Relaxed structures: F-43m ZnS(110) on Pnnm RuAs2(001)

5 cells of ZnS(110) on 3 of RuAs2(001), with [001] along [100]; the film is strained by +1.1% and −2.2% in the plane and +0.2% along its normal. The learned potential PET-MAD placed the film on the substrate, for up to three pairs of terminations. DFT then relaxed up to 6 Å on each side of the interface, with the rest of the substrate held and the rest of the film rigid, and the same atoms of each slab alone.

The interface (90 As, 45 Ru, 50 S and 50 Zn atoms), relaxed in r2SCAN+rVV10:
235
Lattice="5.4274 0 0 0 18.5783 0 0 0 53.76" pbc="T T F"
As 0.889 2.238 6.876
As 4.548 3.947 6.881
As 0.889 8.431 6.876
As 4.548 10.14 6.881
As 0.889 14.624 6.876
As 4.548 16.333 6.881
Ru 5.427 -0.001 6.993
Ru 5.427 6.192 6.993
Ru 5.427 12.385 6.993
As 3.645 0.828 8.294
Ru 2.716 3.097 8.341
As 1.792 5.37 8.29
As 3.645 7.021 8.294
Ru 2.716 9.289 8.341
As 1.792 11.563 8.29
As 3.645 13.214 8.294
Ru 2.716 15.482 8.341
As 1.792 17.756 8.29
Ru 0.002 0 9.836
As 0.922 2.262 9.816
As 4.51 3.929 9.818
Ru 0.002 6.193 9.836
As 0.922 8.454 9.816
As 4.51 10.122 9.818
Ru 0.002 12.386 9.836
As 0.922 14.647 9.816
As 4.51 16.315 9.818
As 3.645 0.828 11.307
Ru 2.714 3.096 11.303
As 1.788 5.369 11.306
As 3.645 7.021 11.307
Ru 2.714 9.289 11.303
As 1.788 11.562 11.306
As 3.645 13.214 11.307
Ru 2.714 15.482 11.303
As 1.788 17.755 11.306
Ru 0 0 12.804
As 0.925 2.269 12.804
As 4.502 3.923 12.804
Ru 0 6.193 12.804
As 0.925 8.462 12.804
As 4.502 10.116 12.804
Ru 0 12.386 12.804
As 0.925 14.655 12.804
As 4.502 16.309 12.804
As 3.639 0.827 14.299
Ru 2.714 3.096 14.299
As 1.789 5.366 14.299
As 3.639 7.02 14.299
Ru 2.714 9.289 14.299
As 1.789 11.559 14.299
As 3.639 13.213 14.299
Ru 2.714 15.482 14.299
As 1.789 17.751 14.299
Ru 0 0 15.795
As 0.925 2.269 15.795
As 4.502 3.923 15.795
Ru 0 6.193 15.795
As 0.925 8.462 15.795
As 4.502 10.116 15.795
Ru 0 12.386 15.795
As 0.925 14.655 15.795
As 4.502 16.309 15.795
As 3.639 0.827 17.291
Ru 2.714 3.096 17.291
As 1.789 5.366 17.291
As 3.639 7.02 17.291
Ru 2.714 9.289 17.291
As 1.789 11.559 17.291
As 3.639 13.213 17.291
Ru 2.714 15.482 17.291
As 1.789 17.751 17.291
Ru 0 0 18.787
As 0.925 2.269 18.787
As 4.502 3.923 18.787
Ru 0 6.193 18.787
As 0.925 8.462 18.787
As 4.502 10.116 18.787
Ru 0 12.386 18.787
As 0.925 14.655 18.787
As 4.502 16.309 18.787
As 3.639 0.827 20.283
Ru 2.714 3.096 20.283
As 1.789 5.366 20.283
As 3.639 7.02 20.283
Ru 2.714 9.289 20.283
As 1.789 11.559 20.283
As 3.639 13.213 20.283
Ru 2.714 15.482 20.283
As 1.789 17.751 20.283
Ru 0 0 21.778
As 0.925 2.269 21.778
As 4.502 3.923 21.778
Ru 0 6.193 21.778
As 0.925 8.462 21.778
As 4.502 10.116 21.778
Ru 0 12.386 21.778
As 0.925 14.655 21.778
As 4.502 16.309 21.778
Ru 2.727 15.483 23.247
As 3.641 0.834 23.268
Ru 2.708 3.102 23.272
As 1.779 5.375 23.304
As 3.644 7.018 23.303
Ru 2.71 9.289 23.278
As 1.778 11.553 23.3
As 3.638 13.194 23.28
As 1.798 17.754 23.261
Ru 0.007 0.001 24.739
As 0.906 2.28 24.745
As 0.939 14.628 24.729
As 4.544 16.305 24.668
As 4.488 3.931 24.765
Ru 5.422 6.182 24.795
As 0.918 8.463 24.788
As 4.485 10.106 24.787
Ru 5.425 12.384 24.76
Ru 2.704 15.493 26.136
Ru 2.712 3.076 26.202
Ru 2.688 9.307 26.244
As 3.648 0.822 26.276
As 3.625 7.034 26.324
As 3.627 13.229 26.258
As 1.766 17.756 26.288
As 1.757 5.364 26.434
As 1.744 11.582 26.434
As 4.596 16.23 27.404
As 0.933 2.125 27.649
Ru 5.402 12.563 27.703
Ru 5.338 18.507 27.704
As 4.518 3.805 27.788
Ru 5.344 6.207 27.774
As 0.877 8.439 27.769
As 4.524 10.267 27.821
As 1.039 14.735 27.814
Zn 1.95 5.089 29.466
Zn 1.994 12.232 29.452
S 3.898 13.668 29.547
Zn 2.544 15.678 29.515
S 3.726 17.938 29.536
Zn 2.19 1.138 29.645
S 3.777 6.579 29.592
S 3.491 3.12 29.787
Zn 2.291 8.337 29.78
S 3.473 10.292 29.876
S 1.046 15.893 31.435
Zn 5.05 14.005 31.524
Zn 5.045 17.742 31.495
S 0.926 1.08 31.577
Zn 4.973 2.954 31.576
S 0.931 4.785 31.556
Zn 4.933 6.589 31.599
S 0.896 8.433 31.614
Zn 5.024 10.358 31.611
S 0.999 12.16 31.594
Zn 2.275 4.741 33.448
S 3.698 14.067 33.43
Zn 2.268 15.898 33.42
S 3.695 17.741 33.41
Zn 2.3 1.012 33.457
S 3.654 2.889 33.475
S 3.631 6.604 33.485
Zn 2.278 8.473 33.47
S 3.664 10.316 33.487
Zn 2.33 12.202 33.471
S 0.957 1.034 35.355
Zn 5.006 2.892 35.355
S 0.957 4.75 35.355
Zn 5.006 6.608 35.355
S 0.957 8.466 35.355
Zn 5.006 10.323 35.355
S 0.957 12.181 35.355
Zn 5.006 14.039 35.355
S 0.957 15.897 35.355
Zn 5.006 17.755 35.355
Zn 2.292 1.034 37.257
S 3.671 2.892 37.257
Zn 2.292 4.75 37.257
S 3.671 6.608 37.257
Zn 2.292 8.465 37.257
S 3.671 10.323 37.257
Zn 2.292 12.181 37.257
S 3.671 14.039 37.257
Zn 2.292 15.897 37.257
S 3.671 17.755 37.257
S 0.957 1.034 39.159
Zn 5.006 2.892 39.159
S 0.957 4.75 39.159
Zn 5.006 6.608 39.159
S 0.957 8.466 39.159
Zn 5.006 10.323 39.159
S 0.957 12.181 39.159
Zn 5.006 14.039 39.159
S 0.957 15.897 39.159
Zn 5.006 17.755 39.159
Zn 2.292 1.034 41.061
S 3.671 2.892 41.061
Zn 2.292 4.75 41.061
S 3.671 6.608 41.061
Zn 2.292 8.465 41.061
S 3.671 10.323 41.061
Zn 2.292 12.181 41.061
S 3.671 14.039 41.061
Zn 2.292 15.897 41.061
S 3.671 17.755 41.061
Zn 5.016 2.899 42.932
Zn 5.016 6.614 42.932
Zn 5.016 10.33 42.932
Zn 5.016 14.046 42.932
Zn 5.016 17.762 42.932
S 0.974 1.041 42.982
S 0.974 4.757 42.982
S 0.974 8.472 42.982
S 0.974 12.188 42.982
S 0.974 15.904 42.982
S 3.665 2.903 44.835
S 3.665 6.619 44.835
S 3.665 10.335 44.835
S 3.665 14.05 44.835
S 3.665 17.766 44.835
Zn 2.281 1.045 44.949
Zn 2.281 4.761 44.949
Zn 2.281 8.477 44.949
Zn 2.281 12.192 44.949
Zn 2.281 15.908 44.949
Zn 5.382 2.905 46.308
Zn 5.382 6.62 46.308
Zn 5.382 10.336 46.308
Zn 5.382 14.052 46.308
Zn 5.382 17.767 46.308
S 1.046 1.046 46.891
S 1.046 4.762 46.891
S 1.046 8.477 46.891
S 1.046 12.193 46.891
S 1.046 15.909 46.891

The strained slab of F-43m ZnS(110) alone (50 S and 50 Zn atoms), relaxed in r2SCAN+rVV10:
100
Lattice="5.4274 0 0 0 18.5783 0 0 0 30.72" pbc="T T F"
S 3.762 2.881 6.676
S 3.764 6.597 6.676
S 3.763 10.313 6.676
S 3.763 14.028 6.676
S 3.762 17.744 6.676
Zn 2.672 1.024 7.258
Zn 2.674 4.741 7.259
Zn 2.673 8.456 7.259
Zn 2.672 12.172 7.259
Zn 2.673 15.887 7.258
Zn 4.997 2.88 8.619
Zn 4.997 6.595 8.619
Zn 4.997 10.311 8.619
Zn 4.997 14.025 8.619
Zn 4.997 17.742 8.619
S 0.954 1.022 8.734
S 0.955 4.738 8.734
S 0.955 8.453 8.734
S 0.955 12.168 8.735
S 0.954 15.884 8.735
Zn 2.305 1.018 10.636
S 3.69 2.875 10.588
Zn 2.305 4.733 10.636
S 3.691 6.591 10.588
Zn 2.305 8.449 10.636
S 3.691 10.306 10.588
Zn 2.305 12.164 10.636
S 3.69 14.023 10.588
Zn 2.305 15.88 10.636
S 3.69 17.738 10.588
S 0.956 1.011 12.508
Zn 5.005 2.869 12.509
S 0.956 4.726 12.508
Zn 5.005 6.584 12.509
S 0.956 8.442 12.508
Zn 5.005 10.3 12.509
S 0.956 12.158 12.508
Zn 5.005 14.016 12.509
S 0.956 15.873 12.508
Zn 5.005 17.731 12.509
Zn 2.291 1.011 14.411
S 3.67 2.869 14.41
Zn 2.291 4.726 14.411
S 3.67 6.584 14.41
Zn 2.291 8.442 14.411
S 3.67 10.3 14.41
Zn 2.291 12.158 14.411
S 3.67 14.016 14.41
Zn 2.291 15.873 14.411
S 3.67 17.731 14.41
S 0.956 1.011 16.312
Zn 5.005 2.869 16.313
S 0.956 4.726 16.312
Zn 5.005 6.584 16.313
S 0.956 8.442 16.312
Zn 5.005 10.3 16.313
S 0.956 12.158 16.312
Zn 5.005 14.016 16.313
S 0.956 15.873 16.312
Zn 5.005 17.731 16.313
Zn 2.291 1.011 18.215
S 3.67 2.869 18.214
Zn 2.291 4.726 18.215
S 3.67 6.584 18.214
Zn 2.291 8.442 18.215
S 3.67 10.3 18.214
Zn 2.291 12.158 18.215
S 3.67 14.016 18.214
Zn 2.291 15.873 18.215
S 3.67 17.731 18.214
S 0.973 1.018 20.135
Zn 5.015 2.876 20.086
S 0.973 4.733 20.135
Zn 5.015 6.591 20.086
S 0.973 8.449 20.135
Zn 5.015 10.307 20.086
S 0.973 12.165 20.135
Zn 5.015 14.022 20.086
S 0.973 15.88 20.135
Zn 5.015 17.738 20.086
S 3.664 2.88 21.989
S 3.664 6.596 21.989
S 3.664 10.311 21.989
S 3.664 14.027 21.989
S 3.664 17.743 21.989
Zn 2.28 1.022 22.102
Zn 2.28 4.738 22.102
Zn 2.28 8.453 22.102
Zn 2.28 12.169 22.102
Zn 2.28 15.885 22.102
Zn 5.381 2.881 23.462
Zn 5.381 6.597 23.462
Zn 5.381 10.313 23.462
Zn 5.381 14.028 23.462
Zn 5.381 17.744 23.462
S 1.045 1.023 24.044
S 1.045 4.738 24.044
S 1.045 8.454 24.044
S 1.045 12.17 24.044
S 1.045 15.885 24.044
